Relaxed structures: Cr(110) on MoC(10−10) (tungsten carbide structure)

The metal film is strained to fit the substrate, and the learned potential PET-MAD placed it. DFT then relaxed the substrate's upper half and the film's two nearest planes, with the rest of the film rigid.

The substrate's slab alone (36 C and 36 Mo atoms), relaxed in r2SCAN+rVV10:
72
Lattice="-8.7179 0 0 2.906 -8.4446 0 0 0 26.9655" pbc="T T F"
C -5.808 -8.444 5.5
C -2.901 -8.444 5.5
C 0.005 -8.444 5.5
C -5.808 -5.629 5.5
C -2.901 -5.629 5.5
C 0.005 -5.629 5.5
C -5.808 -2.814 5.5
C -2.901 -2.814 5.5
C 0.005 -2.814 5.5
Mo -4.354 -7.036 5.885
Mo -1.448 -7.036 5.885
Mo 1.458 -7.036 5.885
Mo -7.26 -4.221 5.885
Mo -4.354 -4.221 5.885
Mo -1.448 -4.221 5.885
Mo -7.26 -1.406 5.885
Mo -4.354 -1.406 5.885
Mo -1.448 -1.406 5.885
Mo -5.812 -5.63 8.004
Mo -2.906 -5.63 8.004
Mo 0 -5.63 8.004
Mo -5.812 -2.815 8.004
Mo -2.906 -2.815 8.004
Mo 0 -2.815 8.004
Mo -5.812 0 8.004
Mo -2.906 0 8.004
Mo 0 0 8.004
C -4.359 -7.037 8.832
C -1.453 -7.037 8.832
C 1.453 -7.037 8.832
C -4.359 -4.222 8.832
C -1.453 -4.222 8.832
C 1.453 -4.222 8.832
C -7.265 -1.407 8.832
C -4.359 -1.407 8.832
C -1.453 -1.407 8.832
Mo -4.359 -5.63 10.523
Mo -1.453 -5.63 10.523
Mo 1.453 -5.63 10.523
Mo -7.265 -2.815 10.523
Mo -4.359 -2.815 10.523
Mo -1.453 -2.815 10.523
Mo -7.265 -0.001 10.523
Mo -4.359 -0.001 10.523
Mo -1.453 -0.001 10.523
C -5.812 -7.038 11.349
C -2.906 -7.038 11.349
C 0 -7.038 11.349
C -5.812 -4.223 11.349
C -2.906 -4.223 11.349
C 0 -4.223 11.349
C -5.812 -1.408 11.349
C -2.906 -1.408 11.349
C 0 -1.408 11.349
Mo -5.812 -5.631 13.059
Mo -2.906 -5.631 13.059
Mo 0 -5.631 13.059
Mo -5.812 -2.816 13.059
Mo -2.906 -2.816 13.059
Mo 0 -2.816 13.059
Mo -5.812 -0.001 13.059
Mo -2.906 -0.001 13.059
Mo 0 -0.001 13.059
C -4.359 -7.038 13.657
C -1.453 -7.038 13.657
C 1.453 -7.038 13.657
C -4.359 -4.223 13.657
C -1.453 -4.223 13.657
C 1.453 -4.223 13.657
C -7.265 -1.408 13.657
C -4.359 -1.408 13.657
C -1.453 -1.408 13.657

The strained film alone (48 Cr atoms), relaxed in r2SCAN+rVV10:
48
Lattice="-8.7179 0 0 2.906 -8.4446 0 0 0 26.9655" pbc="T T F"
Cr -2.016 -8.412 15.893
Cr -4.437 -7.708 15.893
Cr 1.859 -7.004 15.893
Cr -0.563 -6.301 15.893
Cr -2.984 -5.597 15.893
Cr -5.406 -4.893 15.893
Cr 0.89 -4.189 15.893
Cr -1.531 -3.486 15.893
Cr -3.953 -2.782 15.893
Cr -6.375 -2.078 15.893
Cr -0.078 -1.375 15.893
Cr -2.5 -0.671 15.893
Cr 2.343 -8.412 17.982
Cr -0.079 -7.708 17.982
Cr -2.5 -7.004 17.982
Cr -4.922 -6.3 17.982
Cr 1.374 -5.597 17.982
Cr -1.047 -4.893 17.982
Cr -3.469 -4.189 17.982
Cr -5.89 -3.486 17.982
Cr 0.406 -2.782 17.982
Cr -2.016 -2.078 17.982
Cr -4.437 -1.374 17.982
Cr -6.859 -0.671 17.982
Cr -2.016 -8.412 20.076
Cr -4.438 -7.708 20.076
Cr 1.859 -7.004 20.076
Cr -0.563 -6.3 20.076
Cr -2.985 -5.597 20.076
Cr -5.406 -4.893 20.076
Cr 0.89 -4.189 20.076
Cr -1.532 -3.486 20.076
Cr -3.953 -2.782 20.076
Cr -6.375 -2.078 20.076
Cr -0.079 -1.374 20.076
Cr -2.5 -0.671 20.076
Cr 2.343 -8.412 22.158
Cr -0.079 -7.708 22.158
Cr -2.5 -7.004 22.158
Cr -4.922 -6.3 22.158
Cr 1.374 -5.597 22.158
Cr -1.047 -4.893 22.158
Cr -3.469 -4.189 22.158
Cr -5.891 -3.486 22.158
Cr 0.406 -2.782 22.158
Cr -2.016 -2.078 22.158
Cr -4.438 -1.374 22.158
Cr -6.859 -0.671 22.158
